Relaxed structures: In0.4375Al0.1875Ga0.375P/In0.75Al0.25P on GaAs(001)

Each layer is strained to the substrate's lattice, and an alloy is one quasirandom cell.

A superlattice of the two layers (Al10Ga7In31P48), relaxed in r2SCAN:
96
Lattice="7.9917 0 0 0 7.9917 0 0 0 34.5644" pbc="T T T"
In 0.009 0.026 0.714
Ga 0.007 3.955 0.723
In 3.987 0.027 0.758
In 3.986 3.965 0.765
P 6.112 3.899 2.137
P 1.877 3.892 2.162
P 1.985 0.096 2.277
P 6.006 0.088 2.251
Al 1.957 2.029 3.615
Al 6.031 2.029 3.575
In 1.953 5.955 3.621
In 6.039 5.954 3.607
P 4.015 2.112 4.85
P 7.968 2 4.972
P 4.001 5.889 5.061
P 7.986 5.996 5.182
In 4.021 0.059 6.363
Ga 7.973 0.052 6.381
Ga 4.019 3.943 6.355
Ga 7.978 3.947 6.37
P 2.002 3.883 7.625
P 1.893 0.106 7.732
P 6.002 3.975 7.709
P 6.105 0.005 7.815
Al 1.966 2.029 9.063
Ga 6.037 2.024 9.064
In 1.966 5.957 9.073
Ga 6.041 5.952 9.083
P 4 1.997 10.272
P 0.003 2.102 10.412
P 4.103 5.996 10.416
P 7.899 5.889 10.552
In 4.021 0.057 11.867
In 7.97 0.051 11.906
In 4.017 3.942 11.861
Ga 7.968 3.942 11.888
P 1.904 3.893 13.259
P 6.086 3.873 13.307
P 2.019 0.101 13.388
P 5.975 0.114 13.438
Al 1.992 2.039 14.728
In 5.997 5.95 14.745
In 1.992 5.953 14.726
Al 5.999 2.037 14.779
P 0.014 2.014 16.053
P 3.981 2.135 16.075
P 3.988 5.877 16.249
P 0.006 5.997 16.234
In 3.984 0.047 17.546
Al 3.985 3.965 17.605
In 0.01 0.057 17.654
In 0.01 3.957 17.672
P 5.863 3.974 19.025
P 2.038 0.013 19.13
P 5.953 0.024 19.098
P 2.129 3.985 19.056
In 2.07 2.017 20.623
In 5.92 2.017 20.605
In 2.069 5.977 20.621
In 5.925 5.978 20.564
P 7.984 2.01 22.013
P 7.968 5.988 22.023
P 4.002 2.001 22.242
P 4.027 5.995 22.248
Al 4.014 0.014 23.541
In 7.959 0.015 23.533
Al 4.015 3.986 23.538
In 7.959 3.988 23.535
P 2.103 0.001 24.896
P 2.097 3.998 24.878
P 5.873 0.102 24.996
P 5.881 3.896 24.979
In 2.057 2.01 26.41
Al 5.931 2.011 26.408
In 2.063 5.984 26.404
In 5.928 5.985 26.401
P 7.888 1.996 27.728
P -0.001 6 27.815
P 4.1 2.087 27.919
P 3.997 5.906 28.009
In 7.968 0.021 29.3
Al 4.014 3.98 29.348
In 7.969 3.978 29.291
In 4.014 0.018 29.396
P 2.08 3.983 30.701
P 5.905 4.005 30.749
P 1.958 0.003 30.841
P 6.031 7.978 30.89
In 1.988 2.038 32.297
In 6.002 2.04 32.315
In 1.986 5.944 32.307
In 6.007 5.945 32.363
P 3.988 1.999 33.788
P 0.006 2.108 33.843
P 3.979 5.989 33.844
P 0.017 5.873 33.907
